Relaxed surfaces of NbTeI (P31m)

Miller indices refer to the conventional cell with roughly a = 6.6 Å, c = 7.0 Å. A slab's termination, or an adsorbate's site, needn't be the most stable one. Unless it was free, the lattice is the bulk crystal's, which may come from another functional.

A (0001) slab (6 I, 6 Nb and 6 Te atoms), relaxed in r2SCAN+rVV10 with the first 6 atoms held:
18
Lattice="6.5784 0 0 -3.2892 5.6971 0 0 0 25.7818" pbc="T T F"
Te 3.289 1.899 10.826
Te 0 3.798 10.826
Te 0 0 11.346
I 4.312 0 14.435
I 1.133 1.962 14.435
I -2.156 3.735 14.435
I 4.332 0 7.364
I 1.123 1.945 7.364
I -2.166 3.752 7.364
Nb 1.744 0 9.307
Nb -0.872 1.511 9.307
Nb 2.417 4.186 9.307
Nb 1.747 0 16.355
Nb -0.873 1.513 16.355
Nb 2.416 4.184 16.355
Te 3.289 1.899 17.862
Te 0 3.798 17.862
Te 0 0 18.423

A (10-10) slab (9 I, 9 Nb and 9 Te atoms), relaxed in r2SCAN+rVV10:
27
Lattice="6.5784 0 0 0 7.0455 0 0 0 30.0991" pbc="T T F"
I 4.193 1.783 7.186
Te 0.104 5.032 7.309
Nb 2.366 3.636 8.125
Nb 5.196 3.599 9.126
I 0.963 1.525 9.225
Te 3.374 5.624 9.522
Nb 2.236 3.467 10.871
I 4.477 1.777 11.249
Te 6.546 5.012 11.303
I 1.169 1.462 13.046
Te 3.308 4.887 13.177
Nb 5.764 3.383 13.548
I 4.347 1.463 15.05
Nb 1.792 3.353 15.05
Te 0.054 5.442 15.05
Nb 5.764 3.383 16.552
Te 3.308 4.887 16.922
I 1.169 1.462 17.053
Te 6.546 5.012 18.796
I 4.477 1.777 18.85
Nb 2.236 3.467 19.228
Te 3.374 5.624 20.577
I 0.963 1.525 20.874
Nb 5.196 3.599 20.973
Nb 2.366 3.636 21.974
Te 0.104 5.032 22.79
I 4.193 1.783 22.913

A (11-22) slab (15 I, 15 Nb and 15 Te atoms), relaxed in r2SCAN+rVV10 with the first 13 atoms held:
45
Lattice="9.6392 0 0 0 11.3942 0 0 0 25.5207" pbc="T T F"
I 1.86 5.697 10.838
I 1.935 1.962 10.918
I 1.935 9.432 10.918
Te 8.543 0 12.198
Nb 5.996 5.697 12.475
Te 8.163 3.798 12.553
Te 8.163 7.596 12.553
Nb 6.447 1.518 12.957
Nb 6.447 9.876 12.957
I 4.105 0 13.242
I 4.18 3.735 13.322
I 4.18 7.66 13.322
Te 1.149 5.697 14.602
Te 4.35 0 7.4
Te 4.48 3.81 7.395
Te 4.48 7.584 7.395
I 0.582 0 7.697
I 0.51 3.806 7.667
I 0.51 7.588 7.667
Nb 2.633 1.995 8.273
Nb 2.65 5.697 8.251
Nb 2.633 9.399 8.273
Te 6.237 5.697 9.861
Nb 3.887 0 10.144
Te 5.992 1.888 10.205
Nb 3.951 3.947 10.199
Nb 3.951 7.447 10.199
Te 5.992 9.506 10.205
Te 0.891 1.892 14.554
Te 0.891 9.502 14.554
Nb 8.284 0 14.89
Nb 8.893 3.904 15.495
I 6.595 5.697 15.547
Nb 8.893 7.49 15.495
I 6.469 1.939 15.762
I 6.469 9.455 15.762
Te 2.757 0 17.197
Nb 0.987 2.233 17.193
Nb 0.798 5.697 17.24
Nb 0.987 9.162 17.193
Te 2.974 3.876 17.694
Te 2.974 7.519 17.694
I 8.856 0 17.983
I 8.626 3.823 18.354
I 8.626 7.571 18.354

A (10-13) slab (15 I, 15 Nb and 15 Te atoms), relaxed in r2SCAN+rVV10 with the first 22 atoms held:
45
Lattice="6.5784 0 0 3.2892 18.4865 0 0 0 28.1133" pbc="T T F"
I 1.133 5.105 11.732
Te 6.578 15.333 11.796
Te 3.289 13.379 12.038
Nb 5.042 9.285 12.072
I 4.312 3.291 12.48
Nb 2.413 7.881 12.65
Te 6.578 11.623 12.762
I 1.133 1.476 13.228
Nb 5.702 5.421 13.664
I 7.711 18.325 13.904
Te 3.289 10.066 13.967
Nb 1.753 4.017 14.243
Te 6.578 8.112 14.21
I 4.312 16.51 14.652
Nb 5.702 2.614 14.822
Te 3.289 6.356 14.933
I 7.711 14.696 15.4
Nb 2.413 0.154 15.836
Te 6.578 4.799 16.138
I 4.422 13.057 16.075
Te 3.289 2.845 16.381
Nb 8.332 17.237 16.414
I 7.457 15.834 7.37
I 4.238 13.817 8.004
I 7.727 12.106 8.936
Nb 5.592 15.739 9.415
I 4.424 10.369 9.533
Nb 8.398 14.734 9.845
I 7.623 8.563 10.271
Te 3.322 17.018 10.375
Nb 5.602 13.154 10.452
I 4.413 6.754 11.01
Nb 2.426 10.688 11.503
I 7.513 11.228 16.794
Nb 5.684 15.859 16.989
Te 6.578 1.096 17.088
I 4.111 9.327 17.91
Nb 2.418 13.458 17.964
Te 6.586 18.037 18.322
Nb 5.082 11.931 18.625
Te 3.293 16.13 18.568
Nb 2.267 10.946 19.167
Te 6.581 14.302 19.195
Te 3.361 12.965 20.5
Te 6.611 10.683 20.675
